Relaxed structures from a DFT study of these cases:
- an O vacancy with added F near the interface of amorphous HfO2 on amorphous InGaZnO4
- an O vacancy near the interface of amorphous HfO2 on amorphous InGaZnO4

They can include metastable forms and reference structures, such as a clean host or a free molecule. Learned potentials proposed many of the starting structures, and made any amorphous part.

A periodic cell (Ga20Hf40In20O159Zn20, charge +2), relaxed in r2SCAN:
259
Lattice="11 0 0 0 11 0 0 0 26.3517" pbc="T T T"
O 7.89 0.993 0.065
O 6.067 8.339 0.12
In 1.741 9.264 0.261
O 4.402 5.658 0.417
O 5.207 0.041 0.465
Ga 0.875 4.319 0.734
O 3.46 8.218 0.666
O 10.336 5.537 0.798
In 9.509 2.13 0.907
Zn 5.234 1.988 1.01
O 0.218 7.897 1.136
O 7.639 9.739 1.54
Zn 6.973 7.465 1.628
O 7.189 5.399 1.688
In 4.851 9.533 1.832
In 1.89 1.02 1.909
In 9.703 9.505 1.868
O 0.754 10.256 1.864
O 0.823 2.858 2.035
O 1.839 5.372 1.993
Zn 7.268 0.559 2.067
O 3.665 2.138 2.209
Ga 9.018 5.482 2.192
In 3.668 6.547 2.192
O 6.646 2.4 2.342
O 8.784 7.417 2.322
Ga 0.695 6.783 2.537
O 9.248 3.646 2.641
O 9.251 0.85 2.671
O 5.352 7.716 2.817
O 3.218 10.441 2.829
Zn 2.917 3.745 2.925
Zn 6.201 4.178 2.908
O 2.036 7.827 3.173
O 5.85 10.845 3.406
O 4.51 4.835 3.47
O 10.467 5.912 3.632
Ga 1.639 9.622 3.578
Zn 4.242 0.936 3.72
Zn 8.16 2.423 3.836
In 0.104 3.834 3.819
O 10.325 9.266 3.942
O 1.228 0.615 4.099
In 9.097 7.579 4.518
In 10.193 0.355 4.6
O 1.991 4.023 4.65
O 7.622 5.977 4.59
In 5.776 7.159 4.799
Ga 6.842 10.363 4.85
O 6.787 3.243 5.026
O 3.683 6.736 5.014
O 7.276 8.633 5.011
O 10.2 2.604 5.203
O 8.177 0.646 5.261
O 3.742 1.783 5.395
O 2.09 9.467 5.434
In 3.725 4.688 5.578
Ga 7.246 4.771 5.924
In 2.022 0.631 6.093
Zn 5.467 2.113 6.052
Ga 2.999 8.02 6.076
O 5.963 0.074 6.329
O 5.603 5.508 6.407
O 9.893 7.526 6.475
O 10.957 10.76 6.524
O 4.741 8.439 6.737
Zn 0.352 8.833 6.746
Ga 10.623 3.019 6.948
Ga 7.756 0.96 7.109
O 0.025 4.769 7.336
O 1.777 7.464 7.33
O 8.307 4.893 7.429
Ga 4.878 10.12 7.475
O 1.017 1.927 7.641
Zn 1.724 5.607 7.593
Ga 9.721 6.104 7.577
O 6.468 2.233 7.71
O 3.22 4.442 7.709
O 3.157 10.749 7.723
O 9.192 2.157 7.788
Zn 5.465 6.916 7.785
O 8.459 10.607 8.157
In 10.403 0.415 8.499
O 7.096 7.22 8.749
O 0.623 9.586 8.868
In 7.762 3.475 8.957
O 5.763 10.39 9.039
Zn 2.204 2.176 9.103
O 4.374 6.427 9.317
O 10.253 6.701 9.299
In 7.535 9.135 9.262
Ga 2.415 10.004 9.284
Zn 5.527 1.332 9.422
Ga 4.216 4.525 9.387
O 4.017 2.669 9.676
Ga 10.899 8.348 10.048
O 3.692 8.923 10.037
O 6.076 4.479 10.103
O 2.287 0.476 10.321
O 7.148 1.988 10.292
O 9.165 3.983 10.438
O 10.068 1.032 10.484
O 9.282 9.074 10.593
Ga 9.53 5.747 10.722
In 6.285 6.562 10.662
Ga 3.221 7.201 10.67
O 1.492 2.693 10.903
O 2.854 5.227 10.905
O 1.417 7.861 11.014
O 6.486 8.77 11.146
Ga 4.92 9.841 11.202
In 8.22 0.577 11.293
O 5.17 0.65 11.367
Zn 0.717 0.727 11.511
Ga 1.382 4.339 11.525
O 8.155 6.493 11.593
In 3.538 1.87 11.698
Zn 6.332 3.145 11.816
O 10.911 5.313 11.883
O 4.588 6.725 12.047
In 9.626 3.119 12.317
In 8.506 8.431 12.517
O 0.472 10.071 12.511
O 4.604 3.625 12.727
O 7.814 2.19 12.83
O 4.126 9.378 12.81
Ga 3.568 5.296 12.871
Ga 1.163 8.427 12.898
O 8.089 10.517 13.008
O 10.938 1.756 13.201
O 10.437 7.639 13.265
O 2.715 1.037 13.402
O 1.8 4.115 13.373
O 2.066 6.772 13.387
Zn 5.373 8.035 13.454
O 9.847 4.273 14.028
Hf 0.097 5.874 13.985
O 7.186 7.863 13.954
Zn 10.607 10.811 13.991
Zn 3.321 10.356 14.242
Hf 1.574 2.302 14.409
O 6.981 4.522 14.48
Hf 7.563 0.884 14.588
O 4.005 5.548 14.685
O 5.726 1.998 14.833
O 1.81 8.912 14.78
Hf 5.221 3.956 15.052
O 4.662 8.145 15.294
O 9.257 10.986 15.321
Hf 2.886 7.218 15.366
O 9.689 6.255 15.548
Zn 7.864 7.165 15.515
O 0.876 0.382 15.592
O 8.537 2.343 15.734
O 3.16 2.701 15.693
Hf 8.59 4.37 15.656
O 1.272 5.855 15.717
O 6.437 10.866 15.896
O 0.541 2.835 16.116
O 3.842 10.638 16.115
Hf 4.808 1.35 16.549
Hf 10.155 1.321 16.607
Hf 5.518 9.281 16.728
O 7.361 5.63 16.789
Hf 1.154 9.693 16.801
O 5.196 3.674 17.032
O 7.374 8.37 17.001
Hf 10.994 6.171 17.25
O 2.422 8.031 17.177
O 10.646 8.183 17.151
Hf 2.039 3.27 17.448
O 9.888 4.448 17.381
O 10.456 10.644 17.788
O 4.923 7.546 17.893
O 5.989 1.422 18.135
Hf 9.002 8.918 18.212
O 3.481 2.082 18.251
O 1.716 5.081 18.305
Hf 6.565 6.519 18.326
O 2.174 10.369 18.34
O 9.377 1.952 18.374
O 5.053 9.975 18.634
O 7.966 10.531 18.714
O 0.986 2.274 18.779
Hf 3.448 8.595 19.048
Hf 5.272 3.151 19.135
Hf 10.117 3.663 19.29
O 10.554 6.059 19.285
O 8.168 7.312 19.258
O 5.717 5.195 19.488
Hf 9.643 0.433 19.757
Hf 2.566 0.84 19.761
O 1.62 7.858 19.764
Hf 6.335 0.252 19.871
O 10.001 9.19 19.97
O 6.841 2.478 20.231
O 8.587 4.628 20.172
Hf 1.375 5.866 20.28
O 4.561 1.271 20.417
O 4.251 7.551 20.614
O 0.549 0.25 20.654
O 4.128 3.797 20.732
O 2.983 9.964 20.659
O 0.47 4.102 20.805
O 9.707 2.255 20.851
Hf 9.247 6.455 20.909
O 8.122 0.212 21.093
Hf 0.748 9.191 21.127
O 2.303 2.01 21.454
O 6.03 9.823 21.485
Hf 4.638 5.657 21.552
Hf 7.711 3.496 21.744
O 0.112 6.962 21.695
O 2.525 5.895 21.921
O 8.061 7.724 21.906
Hf 0.425 2.256 21.956
O 6.539 5.189 22.102
Hf 4.18 2.327 22.325
Hf 4.2 9.184 22.28
Hf 7.95 9.693 22.437
O 2.091 8.632 22.615
O 10.15 9.519 22.599
O 8.934 5.292 22.675
O 4.063 0.196 22.847
O 6.238 2.461 22.881
O 5.101 7.312 23.061
O 4.175 4.276 23.177
O 8.795 2.766 23.347
Hf 1.548 6.884 23.416
O 0.625 0.79 23.49
Hf 7.216 6.634 23.502
O 0.479 3.387 23.591
O 7.217 8.673 24.107
O 8.529 10.991 24.061
O 3.311 2.112 24.318
Hf 9.699 4.358 24.405
Hf 10.427 10.379 24.434
O 0.098 5.979 24.545
O 4.01 9.218 24.495
O 6.139 0.273 24.56
Hf 7.324 1.955 24.596
O 2.97 6.291 24.674
Hf 4.147 0.204 24.873
O 5.909 5.763 24.859
O 0.625 8.585 24.913
Hf 1.232 2.014 25.047
O 8.558 6.265 25.071
Hf 3.995 4.294 25.158
Hf 4.608 7.365 25.309
O 5.571 3.029 25.742
O 8.234 3.567 25.664
Hf 10.173 7.225 25.84
Hf 7.273 9.966 25.787
O 9.296 9.169 25.918
O 10.816 0.745 25.968
O 10.754 3.266 25.958
O 2.264 3.666 26.029
O 2.403 0.342 26.119
Zn 6.786 4.739 26.276

A periodic cell (Ga20Hf40In20O159Zn20), relaxed in r2SCAN:
259
Lattice="11 0 0 0 11 0 0 0 26.3517" pbc="T T T"
O 7.804 1.045 0.031
O 6.024 8.393 0.116
In 1.695 9.311 0.236
O 5.133 0.076 0.44
O 4.34 5.718 0.447
Ga 0.848 4.345 0.72
O 3.414 8.27 0.677
In 9.447 2.203 0.874
O 10.345 5.605 0.909
Zn 5.214 2.018 0.994
O 0.203 7.97 1.11
O 7.598 9.799 1.528
Zn 6.983 7.566 1.643
O 7.169 5.475 1.742
In 4.819 9.584 1.829
O 0.731 10.309 1.842
In 1.858 1.061 1.917
In 9.681 9.614 1.873
O 0.749 2.869 1.988
O 1.825 5.382 1.985
Zn 7.248 0.616 2.078
O 3.644 2.168 2.19
In 3.629 6.614 2.243
O 6.631 2.458 2.293
Ga 8.98 5.553 2.299
O 8.805 7.513 2.31
Ga 0.646 6.791 2.473
O 9.255 0.867 2.611
O 9.22 3.689 2.665
O 5.348 7.783 2.801
O 3.188 10.462 2.83
Zn 2.959 3.782 2.932
Zn 6.184 4.225 2.952
O 1.97 7.85 3.145
O 5.84 10.898 3.408
O 4.485 4.925 3.473
Ga 1.599 9.642 3.599
Zn 4.208 0.949 3.715
O 10.457 5.967 3.655
Zn 8.137 2.478 3.836
In 0.121 3.888 3.79
O 10.355 9.36 3.941
O 1.242 0.654 4.086
O 7.692 6.076 4.532
In 9.15 7.676 4.548
In 10.213 0.453 4.616
O 2.009 4.048 4.611
In 5.809 7.262 4.777
O 6.748 3.396 4.919
Ga 6.856 10.464 4.861
O 3.685 6.885 4.98
O 7.318 8.736 4.969
O 8.18 0.792 5.198
O 10.279 2.676 5.213
O 3.752 1.78 5.38
O 2.096 9.49 5.454
In 3.644 4.882 5.595
Ga 7.297 4.872 5.882
Zn 5.451 2.226 6.021
In 2.046 0.683 6.107
Ga 3.032 8.077 6.172
O 6.008 0.169 6.344
O 5.669 5.669 6.324
O 9.997 7.593 6.472
O 0.025 10.845 6.511
O 4.8 8.553 6.705
Zn 0.435 8.9 6.787
Ga 10.724 3.137 6.953
Ga 7.807 1.085 7.11
O 8.437 4.939 7.321
O 0.189 4.848 7.411
O 1.867 7.535 7.467
Ga 4.926 10.218 7.488
O 6.545 2.406 7.565
O 3.303 4.588 7.64
Ga 9.844 6.148 7.558
O 1.083 2.005 7.665
O 9.296 2.228 7.744
Zn 5.657 7.064 7.713
O 3.201 10.828 7.739
O 8.577 10.614 7.92
Zn 1.792 5.733 8.229
In 10.439 0.499 8.483
O 7.321 7.402 8.603
In 7.819 3.526 8.917
O 0.688 9.679 8.86
Zn 2.216 2.412 9.129
O 5.794 10.458 9.063
Ga 4.362 4.628 9.223
In 7.668 9.325 9.218
O 4.615 6.589 9.264
O 10.436 6.719 9.292
Ga 2.465 10.128 9.304
Zn 5.628 1.485 9.505
O 4.085 2.746 9.559
O 6.2 4.607 9.737
O 7.5 1.659 9.846
Ga 0.012 8.381 10.005
O 3.715 9.013 10.055
O 2.56 5.571 10.226
O 9.311 4.029 10.274
O 2.201 0.588 10.372
O 10.249 1.061 10.516
In 6.488 6.63 10.454
O 9.405 9.113 10.519
Ga 3.361 7.242 10.612
Ga 9.753 5.745 10.744
O 1.647 3.099 10.918
O 1.46 8.025 11.109
O 6.648 8.843 11.072
Ga 5.08 9.923 11.079
O 5.186 0.747 11.35
In 8.263 0.905 11.508
In 10.661 2.988 11.48
O 8.291 6.474 11.505
In 3.537 1.967 11.632
Zn 0.776 0.266 11.657
Ga 2.078 4.751 11.911
O 0.068 5.158 11.893
O 4.831 6.692 11.962
O 3.809 3.985 12.224
In 8.612 8.488 12.394
O 4.38 9.406 12.729
O 0.165 9.863 12.758
Ga 5.185 5.018 12.858
O 7.611 2.232 12.989
Ga 1.025 8.222 12.956
O 10.765 1.597 13.055
Zn 7.581 4.215 13.106
O 8.229 10.573 13.058
O 2.586 0.994 13.262
O 2.049 6.438 13.267
O 10.395 7.369 13.382
Zn 5.559 8.085 13.419
O 1.302 3.883 13.575
O 7.368 7.825 13.86
Zn 10.027 10.902 13.939
O 9.28 4.554 14.044
Hf 0.051 5.558 14.043
Zn 3.345 10.297 13.995
Hf 1.302 2.085 14.376
O 1.975 8.648 14.587
Hf 7.18 1.222 14.696
O 4.426 5.359 14.68
O 5.282 2.247 15.07
Hf 3.039 6.861 15.099
Zn 8.283 7.087 15.305
O 4.718 8.064 15.263
O 0.633 0.181 15.521
O 8.879 0.525 15.501
O 7.608 2.986 15.632
Hf 5.798 4.177 15.612
O 5.963 10.854 15.718
O 10.863 2.792 15.787
O 1.476 5.624 15.752
O 2.669 2.473 15.885
O 9.962 6.128 15.936
O 3.321 10.57 15.927
O 7.185 5.587 16.059
Hf 9.11 4.257 16.213
Hf 4.354 1.193 16.527
Hf 1.493 9.576 16.504
O 7.658 8.402 16.689
Hf 5.769 9.039 16.67
Hf 10.256 1.104 16.811
O 2.466 7.704 17.038
O 10.836 8.296 17.098
Hf 1.693 3.343 17.437
O 5.225 4.233 17.442
Hf 0.584 6.434 17.444
O 10.818 4.326 17.583
O 5.183 7.386 17.901
O 5.679 1.432 18.026
O 8.255 4.537 18.028
O 10.282 10.534 18.024
Hf 6.657 5.98 18.237
Hf 9.039 8.802 18.172
O 2.215 10.2 18.23
O 0.855 1.795 18.339
O 9.204 2.014 18.29
O 3.29 2.269 18.327
O 4.997 9.882 18.444
O 2.06 5.141 18.509
O 7.845 10.361 18.724
Hf 3.516 8.419 18.961
O 8.053 7.17 19.073
Hf 5.06 3.128 19.209
Hf 9.749 3.839 19.304
O 10.528 6.046 19.299
Hf 2.412 0.745 19.642
O 1.581 7.717 19.587
Hf 9.454 0.491 19.716
Hf 6.176 0.193 19.77
O 5.759 5.153 19.785
O 9.9 8.718 20.043
O 6.72 2.407 20.15
O 4.412 1.206 20.356
Hf 1.345 5.727 20.366
O 2.879 9.864 20.549
O 0.362 0.137 20.559
O 0.439 3.953 20.636
O 8.559 4.796 20.577
O 4.17 7.515 20.617
O 9.56 2.272 20.793
O 3.999 3.779 20.824
Hf 9.204 6.735 20.892
O 7.967 0.216 21.043
Hf 0.721 9.066 21.003
O 2.147 1.908 21.334
O 5.872 9.856 21.401
Hf 4.601 5.654 21.637
Hf 7.445 3.471 21.702
O 0.129 6.973 21.724
O 7.782 7.8 21.819
Hf 0.289 2.222 21.883
O 2.478 5.896 22.001
Hf 4.091 9.168 22.242
Hf 4.008 2.276 22.321
O 6.46 5.139 22.319
Hf 7.814 9.743 22.423
O 1.999 8.657 22.568
O 9.977 9.51 22.56
O 3.942 0.159 22.813
O 6.046 2.374 22.834
O 8.938 5.707 22.883
O 5.014 7.346 23.066
O 4.082 4.253 23.238
O 8.575 2.926 23.288
O 0.517 0.8 23.434
O 0.312 3.392 23.499
Hf 7.197 6.69 23.543
Hf 1.468 6.937 23.471
O 8.446 0.057 24.028
O 7.18 8.716 24.12
O 3.142 2.046 24.241
Hf 9.611 4.426 24.361
Hf 10.328 10.389 24.372
O 6.051 0.273 24.529
O 3.888 9.23 24.495
Hf 7.166 2.016 24.603
O 0.04 6.006 24.621
O 2.906 6.338 24.707
Hf 4.052 0.208 24.853
O 5.842 5.82 24.892
O 0.562 8.608 24.878
Hf 1.127 2.041 25.001
Hf 3.972 4.357 25.206
O 8.429 6.301 25.291
Hf 4.541 7.414 25.342
O 5.483 2.986 25.663
O 8.176 3.593 25.666
Hf 7.221 10.023 25.785
O 10.714 0.799 25.902
O 10.698 3.355 25.922
Hf 10.106 7.263 25.898
O 9.247 9.226 25.905
O 2.22 3.671 25.988
O 2.319 0.381 26.101
Zn 6.921 4.967 26.266

A periodic cell (Ga20Hf40In20O159Zn20), relaxed in r2SCAN:
259
Lattice="11 0 0 0 11 0 0 0 26.3517" pbc="T T T"
O 7.834 1.042 0.031
O 6.039 8.4 0.109
In 1.708 9.315 0.246
O 5.152 0.081 0.447
O 4.356 5.715 0.444
Ga 0.852 4.35 0.728
O 3.426 8.269 0.675
In 9.465 2.198 0.881
O 10.354 5.608 0.901
Zn 5.224 2.023 0.993
O 0.205 7.974 1.119
O 7.608 9.795 1.527
Zn 6.98 7.538 1.622
O 7.171 5.457 1.724
In 4.831 9.579 1.825
O 0.733 10.309 1.847
In 1.863 1.057 1.922
In 9.684 9.608 1.871
O 0.766 2.871 1.998
O 1.83 5.389 1.984
Zn 7.254 0.61 2.071
O 3.653 2.157 2.188
In 3.632 6.608 2.236
O 6.649 2.45 2.284
Ga 8.982 5.54 2.274
O 8.799 7.497 2.3
Ga 0.646 6.791 2.479
O 9.26 0.866 2.621
O 9.228 3.684 2.658
O 5.351 7.771 2.793
O 3.192 10.451 2.827
Zn 2.95 3.777 2.902
Zn 6.193 4.21 2.945
O 1.974 7.849 3.143
O 5.839 10.89 3.398
O 4.49 4.903 3.455
Ga 1.603 9.637 3.597
Zn 4.205 0.937 3.714
O 10.455 5.958 3.652
Zn 8.153 2.453 3.831
In 0.113 3.878 3.8
O 10.342 9.339 3.938
O 1.242 0.629 4.098
O 7.678 6.047 4.523
In 9.134 7.654 4.531
In 10.208 0.425 4.621
O 2.007 4.017 4.59
In 5.795 7.228 4.764
Ga 6.852 10.432 4.844
O 6.75 3.353 4.913
O 3.667 6.841 4.963
O 7.303 8.702 4.965
O 8.172 0.751 5.197
O 10.261 2.64 5.198
O 3.737 1.756 5.383
O 2.08 9.461 5.457
In 3.644 4.832 5.57
Ga 7.285 4.836 5.866
Zn 5.444 2.192 6.003
In 2.036 0.654 6.121
Ga 3.006 8.032 6.151
O 5.994 0.128 6.327
O 5.649 5.617 6.3
O 9.974 7.566 6.461
O 0.01 10.815 6.522
O 4.779 8.505 6.677
Zn 0.416 8.873 6.772
Ga 10.697 3.08 6.947
Ga 7.787 1.035 7.102
O 0.179 4.804 7.322
O 8.421 4.892 7.306
Ga 9.837 6.092 7.508
O 1.845 7.492 7.455
Ga 4.923 10.163 7.465
O 6.513 2.353 7.564
O 3.279 4.524 7.608
O 1.056 1.963 7.681
O 9.266 2.174 7.727
Zn 5.601 7.003 7.685
O 3.205 10.785 7.736
O 8.557 10.565 7.92
Zn 1.769 5.67 8.169
In 10.403 0.46 8.505
O 7.276 7.321 8.573
In 7.79 3.492 8.909
O 0.691 9.65 8.867
O 5.797 10.375 9.041
Zn 2.161 2.34 9.175
Ga 4.297 4.567 9.208
O 4.535 6.538 9.22
O 10.459 6.634 9.241
In 7.66 9.236 9.18
Ga 2.474 10.08 9.297
Zn 5.601 1.423 9.438
O 4.044 2.685 9.572
O 6.145 4.563 9.708
O 7.465 1.64 9.827
Ga 0.031 8.302 9.96
O 9.398 3.952 10.144
O 3.695 8.962 10.085
O 2.537 5.442 10.209
O 2.237 0.538 10.373
In 6.408 6.575 10.401
O 10.168 0.981 10.546
O 9.386 8.927 10.451
Ga 3.285 7.167 10.591
Ga 9.791 5.649 10.672
O 1.554 2.966 10.965
O 6.628 8.715 11.046
O 1.456 7.906 11.069
Ga 5.074 9.835 11.09
O 5.237 0.665 11.305
In 8.056 0.807 11.513
In 10.531 2.901 11.545
O 8.259 6.272 11.464
Zn 0.762 0.284 11.6
In 3.582 1.882 11.633
Ga 2.008 4.595 11.866
O 0.047 5.103 11.9
O 4.726 6.682 11.912
O 3.771 3.917 12.239
In 8.603 8.341 12.334
O 0.246 9.833 12.66
Ga 5.1 5.031 12.816
O 4.453 9.404 12.795
Ga 1.032 8.201 12.943
O 8.251 10.333 12.913
O 10.802 1.549 13.11
O 7.567 2.01 13.087
Zn 7.599 5.225 13.159
O 2.688 0.992 13.316
O 1.983 6.522 13.333
O 10.355 7.368 13.34
Zn 5.566 8.015 13.439
O 1.293 3.884 13.611
O 7.361 7.369 13.735
Zn 10.031 10.766 13.808
O 9.25 4.619 14.071
Hf 0.087 5.572 14.061
Zn 3.37 10.264 14.071
Hf 1.367 2.051 14.419
O 1.917 8.741 14.638
O 4.293 5.433 14.674
Hf 7.26 1.121 14.771
O 5.525 2.349 15.239
Hf 2.969 6.995 15.157
Zn 8.349 7.092 15.348
O 4.741 8.092 15.281
O 8.866 10.992 15.38
O 0.597 0.283 15.526
Hf 5.613 4.312 15.597
O 5.903 10.835 15.731
O 1.487 5.676 15.775
O 8.287 2.442 15.88
O 2.765 2.523 15.891
O 0.011 2.785 15.892
O 7.237 5.398 15.921
O 10.007 6.166 15.936
O 3.27 10.638 15.993
Hf 9.143 4.248 16.222
Hf 9.946 1.145 16.585
Hf 4.39 1.219 16.57
Hf 1.387 9.718 16.593
O 7.654 8.348 16.659
Hf 5.777 9.037 16.721
O 2.447 7.79 17.08
O 10.821 8.319 17.118
Hf 1.667 3.329 17.465
O 5.223 4.314 17.478
Hf 0.592 6.465 17.461
O 10.816 4.385 17.582
O 5.209 7.384 17.912
O 10.348 10.632 17.889
O 8.263 4.558 18.015
O 5.745 1.453 18.056
Hf 9.059 8.846 18.151
O 9.284 2.029 18.321
O 3.355 2.24 18.296
Hf 6.681 5.981 18.288
O 2.187 10.27 18.302
O 2.054 5.132 18.524
O 5.014 9.906 18.468
O 7.883 10.418 18.628
O 0.909 2 18.675
Hf 3.508 8.475 18.995
O 8.081 7.212 19.069
Hf 5.09 3.142 19.226
Hf 9.802 3.836 19.313
O 10.553 6.086 19.311
O 1.6 7.749 19.616
Hf 9.579 0.516 19.663
Hf 2.45 0.817 19.689
Hf 6.245 0.234 19.771
O 5.802 5.192 19.824
O 9.934 8.809 20.001
O 6.757 2.446 20.174
O 4.464 1.251 20.382
Hf 1.37 5.758 20.379
O 8.575 4.817 20.547
O 0.422 0.15 20.596
O 4.199 7.542 20.623
O 2.926 9.886 20.578
O 0.409 4.04 20.735
O 9.599 2.279 20.806
O 4.029 3.808 20.826
Hf 9.234 6.741 20.886
O 8.049 0.195 20.968
Hf 0.745 9.101 21.03
O 2.189 1.956 21.4
O 5.92 9.899 21.416
Hf 7.495 3.51 21.72
Hf 4.624 5.686 21.656
O 0.143 7.015 21.734
O 7.826 7.818 21.816
Hf 0.316 2.263 21.903
O 2.505 5.927 22.011
Hf 4.051 2.306 22.343
O 6.484 5.162 22.332
Hf 4.127 9.2 22.25
Hf 7.86 9.767 22.398
O 2.033 8.681 22.588
O 10.025 9.525 22.562
O 3.971 0.188 22.83
O 6.095 2.402 22.851
O 8.959 5.695 22.868
O 5.042 7.366 23.072
O 4.108 4.276 23.242
O 8.629 2.932 23.292
O 0.544 0.821 23.45
O 0.353 3.411 23.533
Hf 7.231 6.708 23.55
Hf 1.489 6.963 23.478
O 8.474 0.089 24.007
O 7.219 8.741 24.107
O 3.197 2.08 24.283
Hf 9.638 4.442 24.373
Hf 10.352 10.41 24.376
O 6.075 0.295 24.542
O 3.921 9.244 24.5
Hf 7.218 2.017 24.598
O 0.062 6.023 24.624
O 2.922 6.344 24.711
Hf 4.077 0.22 24.868
O 5.871 5.844 24.895
O 0.581 8.623 24.886
Hf 1.152 2.052 25.016
Hf 3.976 4.358 25.211
O 8.458 6.312 25.276
Hf 4.559 7.418 25.335
O 5.527 3.034 25.692
O 8.204 3.597 25.665
Hf 7.238 10.027 25.781
O 10.739 0.805 25.915
O 10.713 3.353 25.935
Hf 10.12 7.277 25.894
O 9.265 9.243 25.903
O 2.232 3.682 26.008
O 2.339 0.381 26.109
Zn 6.875 4.9 26.265
